Relaxed structures from a DFT study of a free-standing (101) film of 5 cation layers cut from tetragonal (P42/nmc) ZrO2; indexed on a 3.6 × 3.6 × 5.2 Å cell, with 1 × (O replaced by 2 F) on each face per 45 Å² cell

They can include metastable forms, forms that only their symmetry keeps from distorting, and reference structures, such as a clean host or a free molecule. Many lattices were held, and may come from another functional. Learned potentials proposed many of the starting structures, and made any amorphous part.

A film (4 F, 38 O and 20 Zr atoms), relaxed in r2SCAN+rVV10:
62
Lattice="7.1895 0 0 3.5947 6.3247 0 0 0 30" pbc="T T F"
F 5.565 1.433 7.004
F 4.013 6.308 8.021
O 3.465 0.208 8.379
O 5.421 3.742 8.516
O 8.962 3.661 8.485
Zr 5.298 1.492 8.888
Zr 7.197 4.62 9.043
Zr 1.843 1.389 9.227
Zr 3.593 4.538 9.187
O 7.141 2.087 9.681
O 3.622 2.384 9.706
O 9.184 5.933 9.858
O 5.25 5.84 10.087
O 7.274 4.424 11.069
O 3.52 4.402 11.23
O 1.83 1.71 11.386
O 5.368 1.632 11.543
Zr 7.176 2.528 11.997
Zr 9.008 5.725 11.966
Zr 3.617 2.52 12.089
Zr 5.387 5.691 12.101
O 3.58 0.206 12.628
O 7.212 0.255 12.638
O 5.431 3.809 12.904
O 8.937 3.825 12.936
O 3.607 2.365 14.128
O 7.172 2.364 14.096
O 5.391 5.954 14.429
O 8.991 5.962 14.398
Zr 3.609 0.468 15.025
Zr 7.177 0.505 14.989
Zr 5.406 3.636 15.01
Zr 8.974 3.672 14.974
O 3.597 4.511 15.57
O 7.187 4.503 15.601
O 1.785 1.776 15.87
O 5.409 1.776 15.903
O 3.645 0.315 17.063
O 7.151 0.332 17.095
O 5.371 3.885 17.361
O 9.002 3.934 17.372
Zr 1.773 1.62 17.91
Zr 3.601 4.774 17.899
Zr 5.404 1.613 18.002
Zr 7.17 4.74 18.034
O 7.213 2.509 18.456
O 3.561 2.43 18.613
O 5.466 6.063 18.769
O 8.901 6.042 18.931
O 3.736 4.625 19.912
O 6.993 4.534 20.142
O 1.768 1.757 20.293
O 5.439 2.055 20.318
Zr 3.546 2.75 20.772
Zr 5.391 5.928 20.813
Zr 8.976 5.844 20.956
Zr 7.282 2.65 21.112
O 7.158 0.398 21.483
O 3.618 0.48 21.515
O 9.116 3.932 21.622
F 4.975 4.158 21.979
F 7.015 2.708 22.996
